Relaxed structures from a DFT study of Nb on Mo's site at the 1/2⟨111⟩ 71° mixed dislocation in Mo (Im-3m)

They can include metastable forms and reference structures, such as a clean host or a free molecule. Learned potentials proposed many of the starting structures, and made any amorphous part.

The defect in the dipole's cell (Mo608Nb), relaxed in PBEsol with the first 426 atoms held:
609
Lattice="37.2058 0 -0.4518 1.2365 31.0146 0.4354 0 0 8.1315" pbc="T T T"
Mo 36.503 13.11 -0.17
Mo 32.739 15.192 -0.154
Mo 25.064 1.937 -0.149
Mo 32.927 1.933 -0.083
Mo 28.993 4.07 -0.117
Mo 36.82 4.25 -0.085
Mo 21.181 4.267 -0.144
Mo 25.13 6.333 -0.12
Mo 32.86 6.316 -0.112
Mo 17.371 6.608 -0.111
Mo 28.992 8.49 -0.117
Mo 36.648 8.634 -0.127
Mo 21.357 8.67 -0.1
Mo 32.789 10.741 -0.128
Mo 25.204 10.775 -0.101
Mo 28.992 12.929 -0.115
Mo 21.506 13.174 -0.055
Mo 25.257 15.262 -0.067
Mo 13.905 9.036 0.001
Mo 17.725 11.089 -0.047
Mo 21.602 17.72 0.013
Mo 25.364 19.785 -0.009
Mo 10.41 11.468 0.111
Mo 25.914 24.302 0.098
Mo 22.092 26.64 0.133
Mo 6.924 9.01 0.228
Mo 2.95 15.581 0.2
Mo 26.207 28.594 0.22
Mo 22.271 30.952 0.219
Mo 3.434 6.584 0.337
Mo 3.089 11.046 0.273
Mo 30.236 26.26 0.323
Mo 30.23 30.675 0.32
Mo 3.693 2.279 0.429
Mo 7.634 4.643 0.438
Mo 34.261 28.602 0.422
Mo 38.205 30.953 0.424
Mo 34.562 24.32 0.545
Mo 11.747 2.535 0.604
Mo 19.779 2.158 0.719
Mo 15.888 4.507 0.737
Mo 11.963 6.821 0.708
Mo 35.222 15.301 0.719
Mo 35.098 19.82 0.652
Mo 31.366 21.813 0.748
Mo 27.685 1.873 0.775
Mo 35.569 2.031 0.842
Mo 31.592 4.093 0.797
Mo 23.794 4.17 0.767
Mo 27.705 6.286 0.785
Mo 35.445 6.386 0.794
Mo 19.969 6.503 0.786
Mo 31.546 8.502 0.784
Mo 23.896 8.584 0.795
Mo 16.336 8.886 0.841
Mo 27.727 10.72 0.792
Mo 35.31 10.815 0.764
Mo 20.198 10.967 0.831
Mo 31.505 12.939 0.774
Mo 23.987 13.062 0.827
Mo 27.742 15.172 0.808
Mo 31.481 17.376 0.753
Mo 27.792 19.628 0.838
Mo 20.321 15.509 0.894
Mo 24.059 17.587 0.887
Mo 24.305 22.133 0.948
Mo 9.275 9.206 1.041
Mo 12.848 11.391 0.952
Mo 1.182 26.657 0.961
Mo 5.542 11.198 1.137
Mo 1.664 17.777 1.082
Mo 28.678 24.198 1.081
Mo 24.753 26.512 1.052
Mo 20.862 28.861 1.069
Mo 24.936 30.825 1.146
Mo 6.079 6.699 1.244
Mo 1.978 8.735 1.219
Mo 1.771 13.242 1.159
Mo 28.894 28.484 1.185
Mo 2.253 4.361 1.279
Mo 32.871 30.719 1.268
Mo 2.436 0.066 1.365
Mo 6.379 2.417 1.367
Mo 33.007 26.376 1.351
Mo 36.948 28.74 1.36
Mo 10.405 4.759 1.465
Mo 37.551 19.973 1.516
Mo 37.207 24.435 1.452
Mo 18.37 0.067 1.57
Mo 22.428 2.039 1.639
Mo 14.434 2.425 1.569
Mo 37.691 15.438 1.589
Mo 33.953 17.482 1.607
Mo 33.717 22.009 1.561
Mo 30.302 1.872 1.702
Mo 26.396 4.1 1.68
Mo 34.199 4.157 1.712
Mo 18.549 4.379 1.656
Mo 30.28 6.28 1.691
Mo 22.553 6.41 1.687
Mo 14.726 6.717 1.691
Mo 26.442 8.519 1.693
Mo 34.1 8.553 1.686
Mo 18.83 8.77 1.719
Mo 30.258 10.707 1.687
Mo 22.694 10.862 1.719
Mo 26.483 12.975 1.71
Mo 34.012 13.005 1.66
Mo 30.241 15.144 1.683
Mo 30.231 19.551 1.678
Mo 15.277 11.234 1.798
Mo 19.039 13.299 1.776
Mo 22.786 15.382 1.77
Mo 26.517 17.452 1.752
Mo 22.916 19.93 1.836
Mo 26.736 21.983 1.788
Mo 11.562 9.219 1.891
Mo 23.269 24.411 1.9
Mo 7.973 11.368 1.982
Mo 4.231 13.387 2.03
Mo 27.464 26.366 2.005
Mo 23.527 28.731 1.992
Mo 0.83 6.478 2.149
Mo 4.482 8.855 2.097
Mo 0.609 10.919 2.105
Mo 27.591 30.718 2.084
Mo 1.02 2.149 2.216
Mo 4.919 4.491 2.198
Mo 8.834 6.815 2.218
Mo 31.571 28.487 2.169
Mo 35.532 30.827 2.206
Mo 9.07 2.532 2.331
Mo 31.807 24.203 2.282
Mo 35.722 26.528 2.302
Mo 36.159 22.164 2.403
Mo 17.114 2.289 2.507
Mo 13.177 4.653 2.495
Mo 36.503 13.11 2.54
Mo 36.41 17.632 2.47
Mo 32.668 19.651 2.517
Mo 25.064 1.937 2.562
Mo 32.927 1.933 2.628
Mo 28.993 4.07 2.593
Mo 36.82 4.25 2.625
Mo 21.181 4.267 2.567
Mo 25.13 6.333 2.59
Mo 32.86 6.316 2.599
Mo 17.371 6.608 2.6
Mo 28.992 8.49 2.594
Mo 36.648 8.634 2.584
Mo 21.357 8.67 2.61
Mo 32.789 10.741 2.583
Mo 25.204 10.775 2.61
Mo 28.992 12.929 2.596
Mo 32.739 15.192 2.556
Mo 25.257 15.262 2.644
Mo 28.991 17.365 2.607
Mo 29.079 21.8 2.609
Mo 13.905 9.036 2.712
Mo 17.725 11.089 2.663
Mo 21.506 13.174 2.656
Mo 21.602 17.72 2.723
Mo 25.364 19.785 2.702
Mo 2.414 28.87 2.735
Mo 10.41 11.467 2.822
Mo 25.915 24.302 2.808
Mo 22.092 26.64 2.843
Mo 6.924 9.01 2.939
Mo 2.95 15.581 2.911
Mo 26.207 28.594 2.931
Mo 22.271 30.952 2.93
Mo 3.434 6.584 3.047
Mo 3.089 11.046 2.983
Mo 30.236 26.26 3.034
Mo 30.23 30.675 3.031
Mo 3.693 2.279 3.139
Mo 7.634 4.643 3.148
Mo 34.261 28.602 3.132
Mo 38.205 30.953 3.135
Mo 11.747 2.535 3.315
Mo 34.562 24.32 3.256
Mo 19.779 2.158 3.43
Mo 15.888 4.507 3.448
Mo 11.963 6.821 3.419
Mo 35.222 15.301 3.429
Mo 35.098 19.82 3.363
Mo 27.685 1.873 3.485
Mo 31.592 4.093 3.508
Mo 23.794 4.17 3.477
Mo 27.705 6.286 3.495
Mo 35.445 6.386 3.505
Mo 19.969 6.503 3.497
Mo 31.546 8.502 3.495
Mo 23.896 8.584 3.505
Mo 27.727 10.72 3.502
Mo 35.31 10.815 3.475
Mo 20.198 10.967 3.542
Mo 31.505 12.939 3.485
Mo 23.987 13.062 3.537
Mo 27.742 15.172 3.518
Mo 31.481 17.376 3.464
Mo 27.792 19.628 3.548
Mo 31.366 21.813 3.458
Mo 35.569 2.031 3.553
Mo 16.336 8.886 3.552
Mo 20.321 15.509 3.605
Mo 24.059 17.587 3.598
Mo 12.848 11.391 3.662
Mo 24.305 22.133 3.658
Mo 1.182 26.657 3.671
Mo 9.274 9.205 3.752
Mo 5.542 11.198 3.848
Mo 1.664 17.777 3.792
Mo 28.677 24.197 3.791
Mo 24.753 26.512 3.762
Mo 20.862 28.861 3.78
Mo 1.978 8.735 3.929
Mo 1.771 13.242 3.869
Mo 28.894 28.484 3.895
Mo 24.936 30.825 3.857
Mo 2.253 4.361 3.99
Mo 6.079 6.699 3.954
Mo 32.871 30.719 3.978
Mo 2.436 0.066 4.075
Mo 6.379 2.417 4.078
Mo 33.007 26.376 4.062
Mo 36.948 28.74 4.071
Mo 10.405 4.759 4.176
Mo 37.551 19.973 4.227
Mo 37.207 24.435 4.163
Mo 18.37 0.067 4.28
Mo 22.428 2.039 4.349
Mo 14.434 2.425 4.279
Mo 37.691 15.438 4.299
Mo 33.953 17.482 4.318
Mo 33.717 22.009 4.271
Mo 30.302 1.872 4.413
Mo 26.396 4.1 4.39
Mo 34.199 4.157 4.423
Mo 18.549 4.379 4.367
Mo 30.28 6.28 4.402
Mo 22.553 6.41 4.398
Mo 14.726 6.717 4.402
Mo 26.442 8.519 4.404
Mo 34.1 8.553 4.396
Mo 18.83 8.77 4.429
Mo 30.258 10.707 4.397
Mo 22.694 10.862 4.429
Mo 26.483 12.975 4.42
Mo 34.012 13.005 4.37
Mo 30.241 15.144 4.393
Mo 30.231 19.551 4.388
Mo 15.277 11.234 4.509
Mo 19.039 13.299 4.487
Mo 22.786 15.382 4.48
Mo 26.517 17.452 4.462
Mo 22.916 19.93 4.547
Mo 26.736 21.983 4.498
Mo 11.562 9.219 4.602
Mo 23.269 24.411 4.61
Mo 7.973 11.368 4.693
Mo 4.231 13.387 4.741
Mo 27.464 26.366 4.715
Mo 23.527 28.731 4.703
Mo 4.482 8.855 4.808
Mo 0.609 10.919 4.816
Mo 27.591 30.718 4.794
Mo 1.02 2.149 4.926
Mo 4.919 4.491 4.909
Mo 0.83 6.478 4.86
Mo 8.834 6.815 4.928
Mo 31.571 28.487 4.879
Mo 35.532 30.827 4.917
Mo 9.07 2.532 5.041
Mo 31.806 24.204 4.992
Mo 35.722 26.528 5.012
Mo 36.159 22.164 5.113
Mo 17.114 2.289 5.218
Mo 13.177 4.653 5.205
Mo 36.41 17.632 5.18
Mo 32.668 19.651 5.228
Mo 25.064 1.937 5.272
Mo 32.927 1.933 5.338
Mo 28.993 4.07 5.304
Mo 36.82 4.25 5.336
Mo 21.181 4.267 5.277
Mo 25.13 6.333 5.301
Mo 32.86 6.316 5.309
Mo 17.371 6.608 5.31
Mo 28.992 8.49 5.304
Mo 36.648 8.634 5.294
Mo 21.357 8.67 5.321
Mo 32.788 10.741 5.293
Mo 25.204 10.775 5.32
Mo 28.992 12.929 5.307
Mo 36.503 13.11 5.251
Mo 32.739 15.192 5.267
Mo 28.991 17.365 5.318
Mo 29.079 21.8 5.319
Mo 13.905 9.036 5.422
Mo 17.725 11.089 5.374
Mo 21.506 13.174 5.366
Mo 25.257 15.262 5.354
Mo 21.602 17.721 5.434
Mo 25.364 19.785 5.412
Mo 2.414 28.87 5.445
Mo 10.41 11.467 5.532
Mo 25.914 24.302 5.519
Mo 6.924 9.01 5.649
Mo 2.95 15.581 5.621
Mo 22.092 26.64 5.554
Mo 26.207 28.594 5.641
Mo 22.271 30.952 5.64
Mo 3.089 11.046 5.694
Mo 30.235 26.26 5.744
Mo 30.23 30.675 5.741
Mo 3.693 2.279 5.85
Mo 3.434 6.584 5.758
Mo 34.261 28.602 5.843
Mo 38.205 30.953 5.845
Mo 7.634 4.642 5.859
Mo 11.747 2.535 6.025
Mo 34.561 24.32 5.966
Mo 19.779 2.158 6.14
Mo 11.963 6.821 6.129
Mo 35.222 15.301 6.14
Mo 35.098 19.82 6.073
Mo 27.685 1.873 6.196
Mo 31.592 4.093 6.218
Mo 23.794 4.17 6.188
Mo 15.888 4.507 6.158
Mo 27.705 6.286 6.206
Mo 35.445 6.386 6.215
Mo 19.969 6.503 6.207
Mo 31.546 8.502 6.205
Mo 23.896 8.584 6.216
Mo 27.727 10.72 6.213
Mo 35.31 10.815 6.185
Mo 31.505 12.939 6.195
Mo 23.987 13.062 6.248
Mo 27.742 15.172 6.229
Mo 31.481 17.376 6.174
Mo 31.366 21.813 6.169
Mo 35.569 2.031 6.263
Mo 16.336 8.886 6.262
Mo 20.198 10.967 6.252
Mo 20.321 15.509 6.315
Mo 24.059 17.587 6.308
Mo 27.792 19.628 6.259
Mo 12.848 11.39 6.373
Mo 24.305 22.133 6.369
Mo 1.182 26.657 6.382
Mo 9.274 9.206 6.463
Mo 1.664 17.777 6.503
Mo 28.677 24.197 6.502
Mo 24.753 26.512 6.473
Mo 20.862 28.861 6.49
Mo 1.978 8.735 6.64
Mo 5.542 11.198 6.558
Mo 1.771 13.242 6.58
Mo 28.894 28.484 6.606
Mo 24.936 30.826 6.567
Mo 2.253 4.361 6.7
Mo 6.079 6.699 6.665
Mo 32.871 30.719 6.689
Mo 2.436 0.066 6.786
Mo 6.379 2.417 6.789
Mo 33.007 26.376 6.772
Mo 36.948 28.74 6.781
Mo 10.405 4.758 6.887
Mo 37.551 19.973 6.937
Mo 37.207 24.435 6.873
Mo 18.37 0.067 6.991
Mo 14.434 2.425 6.99
Mo 37.691 15.438 7.009
Mo 33.953 17.482 7.028
Mo 33.717 22.009 6.981
Mo 30.302 1.872 7.124
Mo 22.428 2.039 7.06
Mo 26.396 4.1 7.101
Mo 34.199 4.157 7.134
Mo 18.549 4.379 7.078
Mo 30.28 6.28 7.113
Mo 22.553 6.41 7.109
Mo 14.726 6.717 7.113
Mo 26.442 8.519 7.115
Mo 34.1 8.553 7.107
Mo 18.83 8.77 7.14
Mo 30.258 10.707 7.108
Mo 22.694 10.862 7.14
Mo 26.483 12.975 7.131
Mo 34.012 13.005 7.081
Mo 30.241 15.144 7.104
Mo 30.231 19.551 7.098
Mo 15.277 11.234 7.22
Mo 19.039 13.299 7.198
Mo 22.786 15.382 7.191
Mo 26.517 17.452 7.172
Mo 26.736 21.983 7.208
Mo 11.562 9.219 7.313
Mo 22.916 19.93 7.257
Mo 23.269 24.411 7.32
Mo 7.973 11.368 7.404
Mo 27.464 26.366 7.425
Mo 23.527 28.731 7.413
Mo 4.482 8.855 7.519
Mo 0.609 10.919 7.527
Mo 4.231 13.387 7.452
Mo 27.591 30.718 7.504
Mo 1.02 2.149 7.637
Mo 4.919 4.491 7.62
Mo 0.83 6.478 7.571
Mo 8.834 6.815 7.639
Mo 31.571 28.487 7.589
Mo 35.532 30.827 7.627
Mo 31.807 24.204 7.702
Mo 35.722 26.528 7.722
Mo 9.07 2.532 7.752
Mo 36.159 22.164 7.823
Mo 17.114 2.289 7.929
Mo 13.177 4.653 7.916
Mo 36.41 17.632 7.89
Mo 32.668 19.651 7.938
Mo 28.991 17.365 8.028
Mo 29.078 21.8 8.029
Mo 2.414 28.87 8.156
Mo 14.124 13.566 0.038
Mo 17.856 15.636 0.019
Mo 10.399 15.872 0.106
Mo 21.811 22.249 0.07
Mo 6.688 13.536 0.182
Mo 7.769 0.301 0.521
Mo 15.706 0.195 0.643
Mo 16.582 13.431 0.902
Mo 5.071 28.988 0.946
Mo 9.16 13.642 1.036
Mo 12.899 15.845 0.981
Mo 16.655 17.955 0.962
Mo 9.134 18.075 1.012
Mo 20.444 20.051 0.958
Mo 5.33 20.203 1.024
Mo 12.922 20.283 0.99
Mo 1.456 22.284 1.022
Mo 16.751 22.434 0.991
Mo 9.078 22.516 0.998
Mo 20.673 24.515 1.002
Mo 5.195 24.633 0.994
Mo 12.945 24.748 0.997
Mo 16.849 26.85 1.022
Mo 9.047 26.93 0.988
Mo 12.956 29.147 1.014
Mo 5.419 15.717 1.07
Mo 10.411 0.345 1.468
Mo 19.136 17.844 1.843
Mo 11.65 13.652 1.893
Mo 7.902 15.826 1.943
Mo 15.385 15.756 1.855
Mo 11.65 18.084 1.903
Mo 15.442 20.24 1.889
Mo 7.848 20.275 1.916
Mo 19.285 22.349 1.888
Mo 3.993 22.384 1.915
Nb 11.649 22.529 1.905
Mo 7.776 24.705 1.9
Mo 15.516 24.688 1.909
Mo 3.82 26.769 1.873
Mo 19.462 26.752 1.932
Mo 11.649 26.954 1.905
Mo 7.714 29.087 1.871
Mo 15.578 29.083 1.937
Mo 4.137 17.907 1.959
Mo 5.108 0.193 2.293
Mo 13.051 0.302 2.416
Mo 14.124 13.566 2.748
Mo 17.856 15.636 2.729
Mo 10.4 15.873 2.816
Mo 6.628 18.013 2.839
Mo 14.161 18.039 2.791
Mo 2.825 20.1 2.846
Mo 17.949 20.156 2.78
Mo 10.376 20.296 2.818
Mo 21.812 22.249 2.78
Mo 6.537 22.465 2.815
Mo 14.217 22.498 2.811
Mo 2.604 24.541 2.802
Mo 18.09 24.609 2.811
Mo 10.351 24.753 2.813
Mo 6.441 26.863 2.786
Mo 14.248 26.923 2.822
Mo 10.339 29.148 2.796
Mo 6.688 13.535 2.893
Mo 18.214 28.981 2.86
Mo 7.769 0.301 3.231
Mo 15.706 0.194 3.353
Mo 16.582 13.432 3.612
Mo 9.16 13.641 3.746
Mo 12.899 15.844 3.691
Mo 16.656 17.954 3.672
Mo 9.137 18.08 3.723
Mo 20.444 20.051 3.668
Mo 5.329 20.203 3.735
Mo 12.918 20.29 3.712
Mo 1.457 22.283 3.732
Mo 16.745 22.435 3.702
Mo 9.087 22.517 3.72
Mo 20.673 24.515 3.712
Mo 5.194 24.633 3.705
Mo 12.941 24.74 3.72
Mo 9.05 26.926 3.699
Mo 16.85 26.851 3.732
Mo 5.071 28.988 3.656
Mo 12.957 29.147 3.724
Mo 5.418 15.717 3.78
Mo 10.411 0.344 4.179
Mo 11.65 13.652 4.603
Mo 15.385 15.754 4.566
Mo 19.136 17.844 4.554
Mo 11.651 18.084 4.615
Mo 15.44 20.239 4.601
Mo 7.848 20.276 4.629
Mo 19.288 22.349 4.599
Mo 3.991 22.384 4.626
Mo 11.649 22.529 4.635
Mo 7.776 24.703 4.612
Mo 15.515 24.689 4.621
Mo 3.82 26.769 4.584
Mo 19.461 26.752 4.643
Mo 11.65 26.953 4.618
Mo 7.713 29.089 4.581
Mo 15.579 29.084 4.648
Mo 7.901 15.823 4.653
Mo 4.138 17.907 4.67
Mo 5.109 0.193 5.003
Mo 13.051 0.303 5.126
Mo 17.856 15.636 5.439
Mo 14.124 13.565 5.458
Mo 10.399 15.872 5.526
Mo 6.629 18.012 5.549
Mo 14.161 18.039 5.502
Mo 17.95 20.156 5.489
Mo 10.38 20.306 5.523
Mo 21.812 22.249 5.491
Mo 6.537 22.465 5.526
Mo 14.206 22.499 5.516
Mo 2.603 24.541 5.512
Mo 18.091 24.609 5.521
Mo 10.358 24.744 5.518
Mo 6.441 26.864 5.496
Mo 14.248 26.923 5.532
Mo 10.339 29.148 5.506
Mo 6.688 13.536 5.603
Mo 2.825 20.099 5.556
Mo 18.214 28.981 5.57
Mo 7.769 0.301 5.942
Mo 15.706 0.194 6.064
Mo 16.582 13.431 6.323
Mo 12.9 15.844 6.403
Mo 16.655 17.955 6.384
Mo 9.134 18.075 6.433
Mo 20.444 20.051 6.379
Mo 5.33 20.204 6.446
Mo 12.917 20.293 6.416
Mo 1.456 22.284 6.443
Mo 16.751 22.434 6.412
Mo 9.089 22.516 6.424
Mo 20.674 24.516 6.423
Mo 5.195 24.633 6.416
Mo 12.94 24.738 6.424
Mo 9.047 26.93 6.409
Mo 16.849 26.851 6.443
Mo 5.071 28.988 6.367
Mo 12.957 29.147 6.435
Mo 9.16 13.641 6.457
Mo 5.418 15.716 6.491
Mo 10.411 0.345 6.889
Mo 11.65 13.652 7.313
Mo 15.386 15.754 7.276
Mo 19.136 17.844 7.264
Mo 11.648 18.085 7.322
Mo 15.442 20.242 7.308
Mo 7.85 20.273 7.335
Mo 19.286 22.349 7.309
Mo 3.99 22.384 7.337
Mo 11.649 22.529 7.306
Mo 7.777 24.706 7.319
Mo 15.517 24.687 7.328
Mo 3.82 26.769 7.294
Mo 11.647 26.953 7.325
Mo 7.713 29.088 7.292
Mo 7.901 15.824 7.363
Mo 4.138 17.907 7.38
Mo 19.461 26.752 7.353
Mo 15.579 29.085 7.359
Mo 5.109 0.193 7.714
Mo 13.051 0.302 7.837
Mo 14.158 18.045 8.212
Mo 17.95 20.156 8.201
Mo 10.38 20.303 8.227
Mo 6.542 22.465 8.236
Mo 14.208 22.499 8.22
Mo 2.604 24.541 8.223
Mo 18.091 24.61 8.232
Mo 10.357 24.746 8.222
Mo 6.44 26.864 8.207
Mo 14.245 26.919 8.242
Mo 10.339 29.149 8.217
Mo 6.628 18.012 8.26
Mo 2.825 20.099 8.267
Mo 18.214 28.981 8.281

The defect in the perfect supercell (Mo215Nb), relaxed in PBEsol with the first 36 atoms held:
216
Lattice="20.444 0 -0.9035 11.4997 19.9182 0 0 0 8.1315" pbc="T T T"
Mo 7.667 8.853 0
Mo 11.5 11.066 0
Mo 23 13.279 0
Mo 19.166 15.492 0
Mo 10.222 8.853 0.904
Mo 6.389 11.066 0.904
Mo 17.889 13.279 0.904
Mo 21.722 15.492 0.904
Mo 8.944 6.639 1.807
Mo 8.944 11.066 1.807
Mo 20.444 13.279 1.807
Mo 20.444 17.705 1.807
Mo 7.667 8.853 2.711
Mo 11.5 11.066 2.711
Mo 23 13.279 2.711
Mo 19.166 15.492 2.711
Mo 10.222 8.853 3.614
Mo 6.389 11.066 3.614
Mo 17.889 13.279 3.614
Mo 21.722 15.492 3.614
Mo 8.944 6.639 4.518
Mo 8.944 11.066 4.518
Mo 20.444 13.279 4.518
Mo 20.444 17.705 4.518
Mo 7.667 8.853 5.421
Mo 11.5 11.066 5.421
Mo 23 13.279 5.421
Mo 19.166 15.492 5.421
Mo 10.222 8.853 6.325
Mo 6.389 11.066 6.325
Mo 17.889 13.279 6.325
Mo 21.722 15.492 6.325
Mo 8.944 6.639 7.228
Mo 8.944 11.066 7.228
Mo 20.444 13.279 7.228
Mo 20.444 17.705 7.228
Mo 7.667 0 0.001
Mo 3.838 2.213 -0.002
Mo 11.5 2.213 0.001
Nb 19.166 2.213 0.001
Mo 7.667 4.426 0
Mo 15.329 4.429 0.001
Mo 3.835 6.641 0.001
Mo 11.499 6.64 0
Mo 19.166 6.645 0.001
Mo 15.333 8.853 0.001
Mo 23 8.853 0.001
Mo 19.167 11.067 0.001
Mo 7.666 13.278 0
Mo 15.334 13.278 0
Mo 11.5 15.491 0.001
Mo 26.833 15.492 0.001
Mo 15.334 17.704 0.001
Mo 22.999 17.705 0
Mo 26.829 19.916 0.001
Mo 2.56 -0.002 0.904
Mo 10.222 0 0.904
Mo 6.389 2.213 0.904
Mo 14.051 2.213 0.907
Mo 2.561 4.429 0.904
Mo 10.222 4.426 0.904
Mo 17.88 4.441 0.911
Mo 6.39 6.64 0.904
Mo 14.054 6.641 0.904
Mo 21.724 6.644 0.906
Mo 17.888 8.854 0.904
Mo 14.055 11.067 0.904
Mo 21.723 11.067 0.904
Mo 10.222 13.278 0.904
Mo 25.555 13.278 0.904
Mo 14.056 15.492 0.904
Mo 10.222 17.701 0.904
Mo 17.889 17.705 0.904
Mo 25.554 17.704 0.904
Mo 29.38 19.904 0.911
Mo 5.112 0 1.807
Mo 12.776 -0.001 1.808
Mo 1.295 2.214 1.814
Mo 8.945 2.213 1.807
Mo 16.603 2.213 1.814
Mo 5.112 4.427 1.807
Mo 12.775 4.427 1.808
Mo 20.449 4.434 1.814
Mo 16.611 6.639 1.806
Mo 5.112 8.854 1.807
Mo 12.777 8.853 1.807
Mo 20.445 8.855 1.808
Mo 16.611 11.067 1.807
Mo 24.278 11.066 1.807
Mo 12.778 13.278 1.807
Mo 8.944 15.491 1.807
Mo 16.611 15.491 1.807
Mo 24.277 15.492 1.807
Mo 12.78 17.701 1.81
Mo 28.111 17.706 1.806
Mo 7.667 0 2.711
Mo 15.328 -0.001 2.713
Mo 3.832 2.213 2.709
Mo 11.498 2.213 2.712
Mo 19.166 2.213 2.732
Mo 7.667 4.426 2.711
Mo 15.328 4.428 2.714
Mo 3.835 6.641 2.711
Mo 11.499 6.64 2.711
Mo 19.168 6.645 2.713
Mo 15.332 8.855 2.711
Mo 23.001 8.855 2.712
Mo 19.167 11.066 2.711
Mo 7.667 13.278 2.71
Mo 15.333 13.279 2.711
Mo 11.5 15.49 2.712
Mo 26.831 15.489 2.711
Mo 15.335 17.704 2.711
Mo 22.999 17.704 2.711
Mo 11.504 19.911 2.717
Mo 10.221 0 3.614
Mo 6.392 2.213 3.614
Mo 14.051 2.213 3.617
Mo 2.559 4.431 3.616
Mo 10.221 4.427 3.615
Mo 17.885 4.432 3.616
Mo 6.39 6.64 3.615
Mo 14.054 6.641 3.614
Mo 21.724 6.644 3.617
Mo 17.888 8.854 3.614
Mo 14.055 11.067 3.614
Mo 21.722 11.067 3.614
Mo 10.222 13.278 3.615
Mo 25.555 13.279 3.614
Mo 14.056 15.49 3.615
Mo 10.224 17.7 3.617
Mo 17.889 17.705 3.615
Mo 25.554 17.704 3.614
Mo 14.059 19.915 3.616
Mo 29.386 19.913 3.616
Mo 5.113 0 4.517
Mo 12.776 0 4.519
Mo 1.284 2.213 4.519
Mo 8.944 2.213 4.518
Mo 16.605 2.213 4.518
Mo 5.113 4.427 4.517
Mo 12.776 4.427 4.519
Mo 20.447 4.432 4.518
Mo 16.608 6.644 4.516
Mo 5.112 8.854 4.518
Mo 12.776 8.854 4.518
Mo 20.445 8.854 4.519
Mo 16.611 11.067 4.518
Mo 24.278 11.066 4.518
Mo 12.778 13.278 4.518
Mo 8.944 15.491 4.517
Mo 16.612 15.491 4.518
Mo 24.277 15.491 4.518
Mo 12.78 17.701 4.521
Mo 28.108 17.701 4.516
Mo 7.668 0 5.422
Mo 3.837 2.214 5.42
Mo 11.497 2.213 5.422
Mo 19.167 2.214 5.402
Mo 7.667 4.427 5.421
Mo 15.33 4.43 5.421
Mo 3.834 6.641 5.423
Mo 11.499 6.64 5.421
Mo 19.165 6.645 5.42
Mo 15.332 8.855 5.421
Mo 23.001 8.856 5.422
Mo 19.167 11.067 5.421
Mo 7.666 13.278 5.421
Mo 15.334 13.278 5.421
Mo 11.5 15.491 5.423
Mo 26.832 15.491 5.421
Mo 15.334 17.704 5.423
Mo 22.999 17.705 5.421
Mo 11.503 19.913 5.421
Mo 26.83 19.914 5.42
Mo 2.561 -0.001 6.323
Mo 10.222 0 6.325
Mo 6.391 2.213 6.325
Mo 14.057 2.213 6.327
Mo 2.561 4.428 6.323
Mo 10.222 4.426 6.325
Mo 17.884 4.434 6.32
Mo 6.39 6.64 6.325
Mo 14.054 6.641 6.325
Mo 21.722 6.639 6.327
Mo 17.889 8.855 6.325
Mo 14.056 11.066 6.325
Mo 21.722 11.067 6.325
Mo 10.222 13.278 6.325
Mo 25.555 13.279 6.325
Mo 14.057 15.489 6.325
Mo 10.22 17.701 6.324
Mo 17.889 17.705 6.325
Mo 25.554 17.703 6.325
Mo 29.384 19.912 6.32
Mo 5.113 -0.001 7.228
Mo 12.777 0 7.229
Mo 1.286 2.213 7.223
Mo 8.944 2.213 7.229
Mo 16.594 2.213 7.223
Mo 5.113 4.427 7.228
Mo 12.777 4.427 7.229
Mo 20.453 4.441 7.223
Mo 16.608 6.644 7.227
Mo 5.112 8.853 7.229
Mo 12.777 8.854 7.229
Mo 20.445 8.854 7.229
Mo 16.611 11.067 7.229
Mo 24.278 11.067 7.229
Mo 12.778 13.278 7.229
Mo 8.944 15.49 7.228
Mo 16.612 15.491 7.229
Mo 24.277 15.491 7.228
Mo 12.777 17.706 7.231
Mo 28.108 17.701 7.226
Mo 11.509 19.904 8.127
